Relaxed crystal structures

Li3Mo2N4 (R-3m), relaxed in r2SCAN:
{"group": "R-3m", "cell": {"a": 2.955, "c": 35.326}, "sites": [["Li", "3a", 0, 0, 0], ["Li", "6c", 0, 0, 0.1881], ["Mo", "6c", 0, 0, 0.418], ["N", "6c", 0, 0, 0.0523], ["N", "6c", 0, 0, 0.1216]]}

Li3Mo2N4 (Pmc21), relaxed in r2SCAN:
{"group": "Pmc2_1", "cell": {"a": 2.929, "b": 5.121, "c": 11.097}, "sites": [["Li", "2a", 0, 0.2802, 0.9663], ["Li", "2a", 0, 0.6539, 0.0624], ["Li", "2b", 0.5, 0.8617, 0.952], ["Mo", "2a", 0, 0.0001, 0.2479], ["Mo", "2b", 0.5, 0.4958, 0.257], ["N", "2a", 0, 0.3339, 0.1483], ["N", "2a", 0, 0.332, 0.3717], ["N", "2b", 0.5, 0.829, 0.1381], ["N", "2b", 0.5, 0.8321, 0.3591]]}

Li3Mo2N4 (P3m1), relaxed in r2SCAN:
{"group": "P3m1", "cell": {"a": 2.942, "c": 11.283}, "sites": [["Li", "1b", "1/3", "2/3", 0.9528], ["Li", "1c", "2/3", "1/3", 0.4159], ["Li", "1b", "1/3", "2/3", 0.5515], ["Mo", "1a", 0, 0, 0.2256], ["Mo", "1a", 0, 0, 0.7411], ["N", "1b", "1/3", "2/3", 0.1263], ["N", "1b", "1/3", "2/3", 0.3425], ["N", "1c", "2/3", "1/3", 0.6267], ["N", "1c", "2/3", "1/3", 0.848]]}
